Relaxed structures from a DFT study of Si on P's site at the coherent twin boundary on (111) in InP (F-43m); a rotation twin

They can include metastable forms, forms that only their symmetry keeps from distorting, and reference structures, such as a clean host or a free molecule. Many lattices were held, and may come from another functional. Learned potentials proposed many of the starting structures, and made any amorphous part.

A periodic cell with the fault and a point defect at one site (120 In, 119 P and 1 Si atoms, charge -1), relaxed in r2SCAN:
240
Lattice="12.6145 -7.283 0 0 14.566 0 0 0 34.3467" pbc="T T T"
In 6.306 -3.641 0
In 8.409 0.001 0.001
In 10.514 3.642 0.001
In 0 7.281 0
In 4.206 7.281 0.001
In 8.411 7.284 0.001
P 6.305 -3.64 2.57
P 10.504 -3.637 2.555
P 0.002 0 2.561
P 4.205 0 2.561
P 8.408 0.001 2.571
P 2.103 3.64 2.561
P 6.317 3.646 2.555
P 10.516 3.643 2.571
P 0.001 7.279 2.57
P 4.206 7.279 2.571
P 8.413 7.284 2.571
P 2.103 10.913 2.555
In 8.409 -4.853 3.433
In 12.606 -4.85 3.418
In 6.303 -1.211 3.438
In 10.51 -1.215 3.433
In 4.216 2.433 3.419
In 8.412 2.43 3.434
In 2.103 6.062 3.438
In 6.311 6.068 3.434
In 10.519 6.072 3.439
In 0.003 9.707 3.433
In 4.204 9.708 3.433
In 2.104 13.34 3.418
P 8.412 -4.855 6.002
P 2.104 -1.215 5.971
P 6.3 -1.21 6.007
P 10.513 -1.216 6.002
P 0.001 2.427 5.971
P 4.206 2.426 5.971
P 8.41 2.429 6.002
P 2.104 6.059 6.007
P 6.309 6.067 6.002
P 10.521 6.073 6.008
P 0.003 9.71 6.002
P 4.204 9.71 6.002
In 10.525 -6.058 6.872
In 8.405 -2.425 6.866
In 12.612 -2.444 6.873
In 2.103 1.213 6.889
In 6.297 1.225 6.873
In 10.513 1.213 6.864
In 4.211 4.839 6.873
In 8.417 4.858 6.866
In 2.104 8.489 6.866
In 6.308 8.496 6.863
In 0.017 12.142 6.872
In 4.191 12.142 6.873
P 8.402 -2.424 9.445
Si 2.104 1.213 9.446
P 10.513 1.213 9.443
P 8.42 4.86 9.446
P 2.104 8.485 9.445
P 6.308 8.496 9.442
P 10.494 -6.055 9.45
P 12.592 -2.421 9.451
P 6.327 1.229 9.451
P 4.228 4.863 9.451
P 0.005 12.112 9.45
P 4.202 12.114 9.451
In 2.102 -1.19 10.293
In 6.291 -1.205 10.281
In 10.504 -1.209 10.294
In 0.023 2.413 10.294
In 4.184 2.414 10.293
In 8.421 2.432 10.294
In 2.103 6.049 10.281
In 6.317 6.074 10.294
In 10.53 6.078 10.281
In 0 9.699 10.294
In 4.207 9.699 10.293
In 8.401 9.714 10.293
P 8.405 -4.85 12.875
P 12.594 -4.843 12.888
P 6.3 -1.21 12.866
P 10.505 -1.213 12.875
P 4.225 2.439 12.888
P 8.415 2.433 12.876
P 2.103 6.06 12.866
P 6.315 6.07 12.875
P 10.52 6.073 12.866
P 0.003 9.703 12.875
P 4.202 9.703 12.875
P 2.102 13.328 12.888
In 6.301 -3.637 13.72
In 10.506 -3.639 13.742
In 0.012 0.007 13.719
In 4.193 0.006 13.719
In 8.403 0.003 13.721
In 2.102 3.627 13.719
In 6.313 3.644 13.741
In 10.519 3.645 13.721
In 0.001 7.274 13.721
In 4.204 7.275 13.721
In 8.418 7.286 13.721
In 2.103 10.917 13.742
P 6.304 -3.64 16.304
P 10.503 -3.637 16.322
P 0 0 16.306
P 4.205 0 16.306
P 8.406 0.002 16.304
P 2.102 3.642 16.306
P 6.316 3.647 16.321
P 10.515 3.643 16.305
P -0.001 7.279 16.304
P 4.205 7.28 16.304
P 8.412 7.285 16.304
P 2.102 10.914 16.322
In 10.514 -6.069 17.161
In 4.202 -2.426 17.161
In 8.401 -2.423 17.166
In 2.102 1.214 17.158
In 6.304 1.215 17.161
In 10.512 1.214 17.155
In 0 4.852 17.161
In 4.204 4.853 17.161
In 8.417 4.86 17.165
In 2.102 8.488 17.166
In 6.307 8.497 17.155
In 0.002 12.14 17.162
P 10.511 -6.069 19.743
P 4.204 -2.428 19.742
P 8.405 -2.425 19.746
P 2.102 1.214 19.74
P 6.307 1.214 19.742
P 10.511 1.214 19.737
P -0.001 4.856 19.742
P 4.204 4.856 19.742
P 8.413 4.858 19.745
P 2.102 8.493 19.745
P 6.307 8.497 19.737
P -0.001 12.138 19.743
In 8.408 -4.855 20.595
In 2.102 -1.213 20.596
In 6.304 -1.212 20.6
In 10.511 -1.213 20.595
In 0 2.428 20.596
In 4.204 2.428 20.596
In 8.41 2.428 20.595
In 2.102 6.066 20.6
In 6.307 6.07 20.595
In 10.514 6.071 20.6
In -0.001 9.71 20.595
In 4.204 9.71 20.595
P 8.408 -4.855 23.173
P 2.102 -1.214 23.174
P 6.306 -1.213 23.177
P 10.511 -1.213 23.173
P -0.001 2.428 23.174
P 4.204 2.428 23.173
P 8.41 2.428 23.173
P 2.102 6.069 23.177
P 6.307 6.07 23.173
P 10.512 6.07 23.177
P -0.001 9.711 23.173
P 4.204 9.711 23.173
In 6.306 -3.642 24.035
In 10.511 -3.641 24.035
In 0 0.001 24.036
In 4.203 0.001 24.036
In 8.409 0.001 24.035
In 12.613 0 24.035
In 2.101 3.641 24.036
In 6.307 3.642 24.035
In 10.512 3.641 24.035
In 4.205 7.283 24.035
In 8.409 7.284 24.035
In 2.102 10.924 24.034
P 6.306 -3.641 26.617
P 10.511 -3.641 26.617
P 0 0.001 26.618
P 4.203 0.001 26.617
P 8.409 0.001 26.617
P 2.102 3.641 26.617
P 6.307 3.642 26.617
P 10.512 3.641 26.617
P -0.001 7.283 26.617
P 4.205 7.283 26.617
P 8.409 7.284 26.617
P 2.102 10.924 26.617
In 8.409 -4.855 27.476
In 2.102 -1.214 27.475
In 6.306 -1.213 27.473
In 10.511 -1.213 27.476
In -0.001 2.428 27.476
In 4.205 2.428 27.475
In 8.41 2.428 27.476
In 2.102 6.069 27.473
In 6.307 6.07 27.476
In 10.512 6.07 27.473
In 0 9.71 27.476
In 4.205 9.71 27.476
P 8.408 -4.855 30.048
P 2.102 -1.214 30.048
P 6.306 -1.213 30.045
P 10.511 -1.213 30.048
P -0.001 2.428 30.048
P 4.205 2.428 30.048
P 8.41 2.428 30.048
P 2.102 6.068 30.045
P 6.308 6.07 30.048
P 10.513 6.07 30.045
P 0 9.71 30.048
P 4.205 9.71 30.048
In 10.511 -6.069 30.909
In 4.205 -2.428 30.908
In 8.407 -2.426 30.908
In 2.102 1.214 30.909
In 6.308 1.214 30.908
In 10.512 1.214 30.912
In -0.001 4.856 30.908
In 4.205 4.856 30.908
In 8.412 4.857 30.908
In 2.102 8.494 30.908
In 6.307 8.497 30.912
In 0 12.138 30.909
P 10.511 -6.068 33.479
P 8.405 -2.424 33.478
P 2.102 1.214 33.479
P 6.308 1.214 33.478
P 10.512 1.214 33.484
P -0.001 4.855 33.478
P 4.206 4.856 33.478
P 8.415 4.858 33.478
P 2.103 8.49 33.478
P 6.308 8.496 33.484
P 0 12.137 33.479
P 4.204 12.137 33.478
In 10.507 -3.638 34.336
In -0.001 -0.001 34.342
In 4.206 -0.001 34.342
In 2.103 3.643 34.342
In 6.313 3.644 34.336
In 2.103 10.918 34.336

A periodic cell with the fault and a point defect at one site (120 In, 119 P and 1 Si atoms, charge -1), relaxed in r2SCAN:
240
Lattice="12.6145 -7.283 0 0 14.566 0 0 0 34.3467" pbc="T T T"
In 10.51 -3.639 0
In 0.003 0.003 0.004
In 8.404 0.003 0.005
In 12.611 0 -0.001
In 10.512 3.645 -0.001
In 4.204 7.279 0.005
In 8.411 7.283 0
In 2.103 10.923 0
In 6.304 10.923 -0.001
P 4.205 -0.002 2.542
P 2.101 3.643 2.543
P 6.309 3.642 2.542
P 6.305 -3.64 2.568
P 10.514 -3.641 2.569
P 0.005 0.003 2.573
P 8.405 0.003 2.574
P 10.51 3.642 2.568
P 0 7.281 2.568
P 4.205 7.277 2.574
P 8.409 7.281 2.569
P 2.104 10.926 2.569
In 8.409 -4.855 3.424
In 2.115 -1.208 3.436
In 6.295 -1.209 3.436
In 10.508 -1.212 3.431
In 0.011 2.436 3.436
In 8.399 2.436 3.436
In 2.101 6.056 3.437
In 6.309 6.055 3.436
In 10.516 6.072 3.43
In 0 9.71 3.424
In 4.205 9.706 3.431
In 4.205 2.427 3.451
P 8.411 -4.855 5.995
P 12.596 -4.867 6.007
P 6.329 -1.225 6.007
P 10.521 -1.218 6.004
Si 4.207 2.427 5.999
P 8.431 2.416 6.007
P 2.105 6.092 6.008
P 6.309 6.092 6.007
P 10.506 6.065 6.003
P 0.001 9.711 5.995
P 4.206 9.719 6.004
P 2.085 13.34 6.007
In 4.207 -2.412 6.85
In 2.125 1.226 6.848
In 6.288 1.226 6.848
In 0.016 4.847 6.85
In 4.207 4.831 6.848
In 8.397 4.847 6.849
In 8.418 -2.435 6.855
In 10.524 1.212 6.855
In 12.609 4.848 6.854
In 2.101 8.506 6.855
In 6.312 8.506 6.855
In 10.504 8.495 6.855
P 4.207 -2.422 9.442
P 8.414 -2.43 9.444
P 10.517 1.212 9.444
P 0.007 4.852 9.441
P 8.407 4.852 9.441
P 2.104 8.499 9.443
P 6.31 8.499 9.444
P 10.512 8.495 9.443
P 0 12.136 9.443
P 2.09 1.205 9.452
P 6.324 1.205 9.452
P 4.207 4.872 9.452
In 8.412 -4.856 10.295
In 2.102 -1.211 10.299
In 6.312 -1.211 10.299
In 10.519 -1.217 10.289
In 0.003 2.423 10.298
In 4.207 2.427 10.266
In 8.411 2.424 10.298
In 2.108 6.07 10.299
In 6.305 6.07 10.298
In 10.509 6.066 10.289
In 0.002 9.71 10.295
In 4.207 9.716 10.289
P 8.412 -4.855 12.876
P 12.613 -4.852 12.88
P 6.308 -1.218 12.88
P 10.513 -1.213 12.873
P 4.207 2.427 12.86
P 8.415 2.431 12.88
P 2.1 6.07 12.88
P 6.314 6.071 12.88
P 10.515 6.07 12.872
P 0.002 9.711 12.876
P 4.207 9.709 12.872
P 2.105 13.347 12.88
In 10.512 -3.639 13.73
In 0.003 0.001 13.725
In 4.207 0.005 13.723
In 8.41 0.001 13.726
In 2.109 3.639 13.723
In 6.305 3.639 13.723
In 10.516 3.644 13.73
In -0.001 7.283 13.73
In 4.207 7.281 13.726
In 8.415 7.283 13.73
In 2.106 10.921 13.73
In 6.308 10.922 13.731
P 6.308 -3.643 16.311
P 10.512 -3.64 16.31
P 0.002 0 16.307
P 4.206 0 16.306
P 8.41 0 16.307
P 2.104 3.641 16.306
P 6.308 3.641 16.306
P 10.515 3.643 16.31
P -0.001 7.284 16.31
P 4.206 7.282 16.307
P 8.412 7.284 16.31
P 2.104 10.923 16.31
In 10.515 -6.069 17.164
In 4.206 -2.427 17.162
In 8.409 -2.427 17.165
In 2.104 1.214 17.162
In 6.307 1.214 17.162
In 10.511 1.214 17.164
In 0.002 4.855 17.162
In 4.206 4.854 17.162
In 8.41 4.855 17.162
In 2.104 8.495 17.165
In 6.308 8.495 17.164
In 0.002 12.139 17.164
P 10.513 -6.069 19.742
P 4.205 -2.428 19.741
P 8.409 -2.427 19.743
P 2.102 1.214 19.741
P 6.307 1.214 19.741
P 10.512 1.214 19.742
P 0 4.856 19.741
P 4.205 4.855 19.741
P 8.41 4.856 19.741
P 2.102 8.496 19.743
P 6.307 8.496 19.742
P 0.001 12.139 19.743
In 8.41 -4.855 20.598
In 2.103 -1.213 20.599
In 6.306 -1.213 20.599
In 10.512 -1.214 20.598
In 0.001 2.428 20.599
In 4.205 2.428 20.598
In 8.409 2.428 20.599
In 2.102 6.068 20.599
In 6.307 6.069 20.599
In 10.512 6.069 20.598
In 0 9.711 20.598
In 4.205 9.711 20.598
P 8.409 -4.855 23.173
P 2.102 -1.214 23.173
P 6.306 -1.214 23.173
P 10.511 -1.213 23.173
P -0.001 2.429 23.173
P 4.204 2.428 23.173
P 8.409 2.429 23.173
P 2.101 6.069 23.173
P 6.307 6.069 23.173
P 10.511 6.07 23.173
P -0.001 9.711 23.173
P 4.204 9.711 23.173
In 6.306 -3.641 24.038
In 10.51 -3.641 24.037
In -0.001 0.001 24.035
In 4.204 0.001 24.037
In 8.408 0.001 24.035
In 12.613 0.001 24.038
In 2.102 3.642 24.037
In 6.306 3.642 24.038
In 10.511 3.642 24.037
In 4.204 7.283 24.035
In 8.409 7.284 24.037
In 2.101 10.925 24.037
P 6.306 -3.642 26.617
P 10.51 -3.641 26.617
P 0 0.001 26.614
P 4.203 0.001 26.617
P 8.407 0.001 26.614
P 12.612 0.001 26.617
P 2.101 3.642 26.617
P 6.306 3.642 26.617
P 10.511 3.642 26.617
P 4.203 7.282 26.614
P 8.409 7.284 26.617
P 2.101 10.924 26.617
In 8.408 -4.855 27.479
In 12.613 -4.855 27.476
In 2.101 -1.213 27.476
In 6.306 -1.213 27.476
In 10.508 -1.212 27.475
In 4.203 2.428 27.478
In 8.409 2.428 27.476
In 12.613 2.428 27.479
In 2.101 6.07 27.476
In 6.306 6.07 27.476
In 10.513 6.071 27.475
In 4.203 9.709 27.475
P 12.612 -4.854 30.046
P 2.101 -1.214 30.046
P 6.305 -1.214 30.046
P 10.505 -1.211 30.044
P 4.203 2.428 30.048
P 8.408 2.429 30.046
P 2.1 6.07 30.046
P 6.306 6.07 30.046
P 10.515 6.072 30.045
P 4.203 9.705 30.044
P 8.408 -4.855 30.05
P 12.613 2.428 30.05
In 10.512 -6.067 30.913
In 8.406 -2.426 30.914
In 12.608 -2.424 30.903
In 2.1 1.214 30.91
In 6.306 1.214 30.91
In 10.509 1.215 30.913
In 4.203 4.857 30.911
In 8.413 4.859 30.903
In 2.1 8.496 30.914
In 6.306 8.496 30.914
In 0 12.139 30.913
In 4.203 12.133 30.903
P 10.513 -6.067 33.483
P 8.406 -2.426 33.483
P 12.604 -2.423 33.468
P 2.102 1.215 33.477
P 6.305 1.214 33.477
P 10.508 1.215 33.483
P 4.203 4.855 33.477
P 8.417 4.861 33.468
P 2.101 8.494 33.484
P 6.306 8.494 33.483
P 0.001 12.14 33.483
P 4.203 12.129 33.468
In 4.204 -0.011 34.334
In 2.091 3.648 34.335
In 6.316 3.647 34.334

A periodic cell with the fault and a point defect at one site (120 In, 119 P and 1 Si atoms, charge -1), relaxed in r2SCAN:
240
Lattice="12.6145 -7.283 0 0 14.566 0 0 0 34.3467" pbc="T T T"
P 10.512 -3.641 2.565
P 0.003 -0.001 2.566
P 4.207 -0.001 2.565
P 8.412 -0.001 2.567
P 2.105 3.639 2.565
P 6.309 3.639 2.565
P 10.517 3.642 2.565
P 0 7.283 2.565
P 4.207 7.281 2.567
P 8.415 7.283 2.565
P 2.105 10.919 2.565
P 6.309 10.919 2.565
In 8.412 -4.857 3.432
In 6.309 -1.219 3.426
In 10.514 -1.215 3.432
In 0 2.429 3.426
In 4.207 2.426 3.435
In 8.415 2.429 3.426
In 2.102 6.068 3.426
In 6.313 6.068 3.426
In 10.516 6.068 3.432
In 0.003 9.709 3.432
In 4.207 9.708 3.432
In 2.106 13.347 3.426
P 8.412 -4.857 6.001
P 12.612 -4.854 5.992
P 6.309 -1.221 5.992
P 10.515 -1.215 6.001
P 4.207 2.426 5.999
P 8.417 2.43 5.992
P 2.1 6.07 5.992
P 6.315 6.07 5.992
P 10.515 6.068 6.001
P 0.003 9.709 6.001
P 4.207 9.709 6.001
P 2.106 13.345 5.992
In 10.515 -6.07 6.87
In 4.208 -2.428 6.872
In 8.412 -2.429 6.87
In 2.097 1.208 6.857
In 6.318 1.208 6.857
In 10.514 1.213 6.87
In 0.003 4.853 6.872
In 4.208 4.863 6.857
In 8.412 4.854 6.872
In 2.105 8.494 6.87
In 6.31 8.495 6.87
In 0.004 12.137 6.87
P 10.515 -6.069 9.445
P 4.206 -2.423 9.447
P 8.41 -2.428 9.445
P 2.103 1.212 9.418
P 6.31 1.212 9.418
P 10.512 1.213 9.445
P 0.006 4.851 9.448
P 4.206 4.856 9.418
P 8.407 4.852 9.448
P 2.104 8.494 9.445
P 6.309 8.494 9.445
P 0.003 12.138 9.445
In 8.411 -4.856 10.301
In 2.103 -1.201 10.31
In 6.31 -1.201 10.31
In 10.517 -1.217 10.302
In 0.013 2.419 10.311
In 4.206 2.427 10.328
In 8.4 2.419 10.31
In 2.116 6.062 10.311
In 6.297 6.062 10.31
In 10.511 6.066 10.302
In 0.001 9.71 10.301
In 4.206 9.714 10.302
P 8.41 -4.855 12.873
P 12.596 -4.842 12.882
P 6.305 -1.236 12.881
P 10.504 -1.209 12.875
Si 4.206 2.428 12.878
P 8.429 2.44 12.881
P 2.082 6.08 12.882
P 6.328 6.08 12.882
P 10.52 6.073 12.876
P 0 9.711 12.873
P 4.205 9.702 12.875
P 2.103 13.33 12.882
In 10.503 -3.637 13.726
In 0.014 0.009 13.717
In 4.205 0.025 13.721
In 8.395 0.008 13.717
In 12.607 0.006 13.725
In 2.124 3.629 13.721
In 6.287 3.63 13.721
In 10.521 3.645 13.725
In 4.205 7.267 13.717
In 8.418 7.29 13.725
In 2.101 10.915 13.725
In 6.308 10.915 13.725
P 10.506 -3.635 16.308
P 0.005 0.004 16.302
P 4.203 -0.023 16.317
P 8.402 0.004 16.302
P 12.606 0.002 16.307
P 10.515 3.648 16.307
P 2.081 3.655 16.318
P 6.327 3.655 16.317
P 4.204 7.277 16.302
P 8.416 7.285 16.308
P 2.104 10.918 16.308
P 6.303 10.919 16.307
In 6.293 1.222 17.15
In 10.517 -6.065 17.155
In 8.402 -2.423 17.155
In 12.608 -2.424 17.174
In 2.113 1.222 17.151
In 10.504 1.218 17.155
In 4.204 4.842 17.151
In 8.413 4.859 17.174
In 2.101 8.49 17.155
In 6.306 8.49 17.155
In 0.005 12.143 17.155
In 4.203 12.133 17.173
P 10.513 -6.066 19.739
P 8.405 -2.425 19.739
P 2.1 1.215 19.738
P 6.306 1.214 19.737
P 10.507 1.217 19.739
P 4.203 4.856 19.738
P 2.1 8.494 19.739
P 6.306 8.494 19.739
P 0.001 12.14 19.739
P 12.604 -2.422 19.754
P 8.416 4.861 19.754
P 4.203 12.129 19.753
In 8.408 -4.854 20.59
In 2.102 -1.211 20.594
In 6.303 -1.211 20.594
In 10.503 -1.209 20.599
In 0.001 2.429 20.594
In 4.203 2.428 20.59
In 8.404 2.429 20.593
In 12.612 2.428 20.59
In 2.101 6.067 20.594
In 6.304 6.067 20.594
In 10.517 6.074 20.599
In 4.203 9.703 20.599
P 8.408 -4.855 23.171
P 12.612 -4.855 23.174
P 2.101 -1.214 23.174
P 6.306 -1.213 23.174
P 10.507 -1.211 23.178
P 4.203 2.428 23.172
P 8.408 2.428 23.174
P 12.613 2.428 23.171
P 2.1 6.07 23.174
P 6.306 6.07 23.174
P 10.514 6.072 23.178
P 4.203 9.707 23.178
In 6.306 -3.641 24.032
In 10.51 -3.641 24.032
In 0.001 0.002 24.036
In 4.203 0.001 24.032
In 8.405 0.002 24.037
In 12.612 0.001 24.032
In 2.101 3.642 24.032
In 6.305 3.642 24.032
In 10.511 3.642 24.032
In 4.203 7.28 24.037
In 8.408 7.284 24.032
In 2.1 10.924 24.032
P 6.307 -3.642 26.617
P 10.511 -3.641 26.617
P 0 0.001 26.62
P 4.204 0 26.617
P 8.408 0.001 26.62
P 2.102 3.641 26.617
P 6.307 3.642 26.617
P 10.512 3.642 26.617
P -0.001 7.283 26.617
P 4.204 7.282 26.62
P 8.409 7.283 26.617
P 2.101 10.924 26.617
In 8.409 -4.855 27.473
In 2.103 -1.214 27.473
In 6.306 -1.214 27.473
In 10.511 -1.214 27.473
In 0 2.429 27.473
In 4.204 2.428 27.473
In 8.409 2.429 27.474
In 2.101 6.069 27.473
In 6.308 6.069 27.473
In 10.512 6.069 27.473
In -0.001 9.711 27.473
In 4.204 9.711 27.473
P 8.41 -4.856 30.048
P 2.103 -1.215 30.048
P 6.307 -1.215 30.048
P 10.513 -1.215 30.048
P 0 2.428 30.048
P 4.205 2.427 30.048
P 8.41 2.428 30.048
P 2.102 6.068 30.048
P 6.308 6.068 30.048
P 10.512 6.069 30.048
P 0 9.71 30.048
P 4.205 9.71 30.048
In 10.513 -6.07 30.907
In 4.205 -2.428 30.908
In 8.41 -2.428 30.907
In 2.103 1.213 30.907
In 6.308 1.213 30.907
In 10.512 1.213 30.907
In 0 4.855 30.908
In 4.205 4.855 30.907
In 8.41 4.855 30.908
In 2.103 8.496 30.907
In 6.308 8.496 30.907
In 0.001 12.138 30.907
P 10.514 -6.07 33.48
P 4.206 -2.429 33.481
P 8.41 -2.429 33.48
P 2.104 1.213 33.48
P 6.309 1.212 33.48
P 10.513 1.213 33.48
P 0.001 4.854 33.481
P 4.206 4.854 33.48
P 8.412 4.854 33.481
P 2.104 8.495 33.479
P 6.309 8.494 33.48
P 0.003 12.138 33.479
In 10.513 -3.642 34.341
In 0.002 -0.001 34.342
In 4.207 -0.001 34.342
In 8.411 -0.001 34.342
In 2.104 3.64 34.342
In 6.309 3.64 34.342
In 10.515 3.641 34.341
In 0 7.283 34.341
In 4.207 7.282 34.342
In 8.413 7.282 34.341
In 2.104 10.922 34.341
In 6.309 10.922 34.341

A periodic cell with the fault and a point defect at one site (120 In, 119 P and 1 Si atoms, charge -1), relaxed in r2SCAN:
240
Lattice="12.6145 -7.283 0 0 14.566 0 0 0 34.3467" pbc="T T T"
In 10.512 -3.654 0.003
In 0.001 0.001 0.019
In 4.195 0.009 0.003
In 2.105 3.629 0.003
In 10.525 3.648 0.003
In 8.422 7.292 0.004
In 2.092 10.931 0.003
P 6.316 -3.646 2.569
P 10.514 -3.619 2.575
Si 0.001 0 2.569
P 4.226 -0.013 2.574
P 8.41 0 2.565
P 6.3 3.636 2.569
P 10.493 3.63 2.575
P 2.103 3.664 2.574
P 0.001 7.291 2.569
P 4.205 7.283 2.565
P 8.39 7.271 2.576
P 2.123 10.914 2.575
In 8.424 -4.863 3.412
In 2.082 -1.202 3.412
In 6.318 -1.218 3.419
In 10.511 -1.204 3.418
In 0.002 2.403 3.414
In 4.192 2.419 3.412
In 8.403 2.421 3.418
In 2.105 6.079 3.418
In 6.298 6.065 3.418
In 10.535 6.081 3.412
In 0.001 9.726 3.412
In 4.214 9.704 3.419
P 8.416 -4.86 5.996
P 2.124 -1.227 6.008
P 6.312 -1.221 6
P 10.515 -1.209 6
P 0 2.45 6.008
P 4.199 2.423 5.996
P 8.403 2.425 6
P 2.1 6.074 6
P 6.303 6.062 6
P 10.492 6.055 6.008
P 0.001 9.715 5.996
P 4.213 9.708 6
In 2.091 1.205 6.846
In 10.525 8.488 6.846
In 0.001 12.151 6.845
In 4.21 -2.432 6.87
In 8.417 -2.432 6.853
In 6.302 1.208 6.852
In 10.512 1.219 6.852
In 0 4.86 6.87
In 4.199 4.851 6.853
In 8.406 4.851 6.87
In 2.104 8.502 6.852
In 6.314 8.491 6.852
P 8.413 -2.43 9.443
P 2.102 1.211 9.439
P 6.305 1.21 9.442
P 10.511 1.215 9.442
P 4.202 4.853 9.443
P 2.104 8.497 9.442
P 6.31 8.493 9.442
P 10.513 8.494 9.439
P 0 12.137 9.439
P 8.404 4.85 9.456
P 0 4.861 9.456
P 4.211 12.133 9.456
In 6.312 -1.217 10.299
In 10.511 -1.211 10.299
In 0 2.426 10.29
In 4.201 2.424 10.293
In 8.407 2.422 10.299
In 2.104 6.071 10.299
In 6.303 6.066 10.299
In 10.512 6.067 10.291
In 0 9.712 10.293
In 4.208 9.705 10.298
In 8.413 9.707 10.294
In 2.103 13.35 10.291
P 6.309 -1.215 12.878
P 10.511 -1.215 12.878
P 0 2.426 12.872
P 4.205 2.426 12.874
P 8.41 2.424 12.878
P 2.104 6.068 12.878
P 6.306 6.068 12.878
P 10.512 6.068 12.873
P 0 9.709 12.873
P 4.205 9.707 12.878
P 8.41 9.709 12.874
P 2.102 13.351 12.873
In 10.513 -3.644 13.728
In 4.204 -0.002 13.729
In 8.41 -0.002 13.735
In 2.102 3.639 13.728
In 6.307 3.639 13.73
In 10.512 3.641 13.728
In 0 7.282 13.729
In 4.205 7.281 13.735
In 8.411 7.281 13.729
In 2.102 10.924 13.728
In 6.307 10.923 13.729
In 0 14.565 13.728
P 6.307 -3.642 16.308
P 10.512 -3.642 16.307
P 0 0 16.307
P 4.205 0 16.307
P 8.41 -0.001 16.312
P 2.102 3.641 16.307
P 6.307 3.641 16.308
P 10.512 3.641 16.307
P 0 7.282 16.308
P 4.205 7.282 16.312
P 8.41 7.283 16.307
P 2.102 10.924 16.307
In 10.512 -6.07 17.165
In 4.204 -2.428 17.165
In 8.41 -2.429 17.166
In 2.102 1.213 17.165
In 6.306 1.214 17.166
In 10.513 1.214 17.166
In 0 4.854 17.165
In 4.204 4.854 17.166
In 8.41 4.855 17.165
In 2.101 8.497 17.166
In 6.308 8.497 17.166
In 0 12.138 17.165
P 10.512 -6.068 19.741
P 4.204 -2.427 19.741
P 8.409 -2.428 19.741
P 2.102 1.215 19.741
P 6.307 1.215 19.741
P 10.513 1.214 19.741
P 0 4.856 19.741
P 4.205 4.855 19.741
P 8.41 4.856 19.741
P 2.102 8.498 19.741
P 6.307 8.498 19.741
P 0 12.139 19.741
In 8.41 -4.855 20.602
In 2.102 -1.213 20.601
In 6.307 -1.213 20.6
In 10.511 -1.213 20.6
In 0 2.428 20.601
In 4.204 2.428 20.602
In 8.41 2.428 20.6
In 2.102 6.07 20.6
In 6.307 6.07 20.6
In 10.512 6.07 20.601
In 0 9.712 20.602
In 4.204 9.711 20.6
P 8.409 -4.853 23.174
P 2.102 -1.212 23.173
P 6.308 -1.211 23.172
P 10.511 -1.212 23.172
P 0 2.429 23.173
P 4.206 2.43 23.174
P 8.41 2.428 23.172
P 2.104 6.071 23.172
P 6.307 6.072 23.172
P 10.512 6.071 23.173
P 0 9.712 23.174
P 4.204 9.712 23.172
In 6.305 -3.639 24.036
In 10.512 -3.639 24.038
In 0 0.002 24.04
In 4.205 0.001 24.038
In 8.41 0.002 24.04
In 2.102 3.644 24.038
In 6.309 3.644 24.036
In 10.512 3.643 24.038
In 0 7.282 24.037
In 4.205 7.285 24.04
In 8.409 7.284 24.038
In 2.103 10.926 24.038
P 6.303 -3.636 26.612
P 10.512 -3.639 26.615
P 0.001 0.003 26.617
P 4.206 0.003 26.614
P 8.41 0.002 26.618
P 2.104 3.644 26.615
P 6.313 3.647 26.612
P 10.513 3.643 26.614
P 0 7.28 26.613
P 4.205 7.285 26.618
P 8.41 7.286 26.614
P 2.103 10.926 26.614
In 8.405 -4.85 27.471
In 2.104 -1.212 27.478
In 6.307 -1.21 27.48
In 10.512 -1.213 27.481
In 0.001 2.431 27.478
In 4.211 2.433 27.471
In 8.412 2.431 27.48
In 2.103 6.07 27.481
In 6.309 6.073 27.48
In 10.512 6.071 27.478
In 0.001 9.707 27.471
In 4.204 9.714 27.481
P 8.402 -4.848 30.036
P 2.103 -1.211 30.044
P 6.306 -1.211 30.05
P 10.513 -1.214 30.05
P 0.001 2.429 30.044
P 4.214 2.435 30.036
P 8.412 2.431 30.05
P 2.103 6.069 30.05
P 6.31 6.073 30.05
P 10.514 6.072 30.044
P 0.001 9.703 30.036
P 4.204 9.714 30.05
In 10.503 -6.061 30.902
In 4.202 -2.423 30.917
In 8.408 -2.426 30.913
In 2.113 1.222 30.902
In 6.309 1.218 30.913
In 10.514 1.215 30.913
In 0.001 4.853 30.917
In 4.208 4.857 30.913
In 8.415 4.86 30.917
In 2.102 8.498 30.913
In 6.308 8.501 30.913
In 0.001 12.129 30.902
P 10.511 -6.067 33.456
P 4.201 -2.424 33.486
P 8.411 -2.428 33.482
P 2.105 1.215 33.457
P 6.306 1.215 33.482
P 10.514 1.217 33.482
P 0.001 4.851 33.487
P 4.205 4.855 33.482
P 8.416 4.859 33.486
P 2.103 8.499 33.482
P 6.31 8.498 33.482
P 0.001 12.138 33.457
In 6.305 -3.638 34.342
In 8.41 0.002 34.338
In 6.312 3.645 34.341
In 0.001 7.28 34.342
In 4.206 7.284 34.338
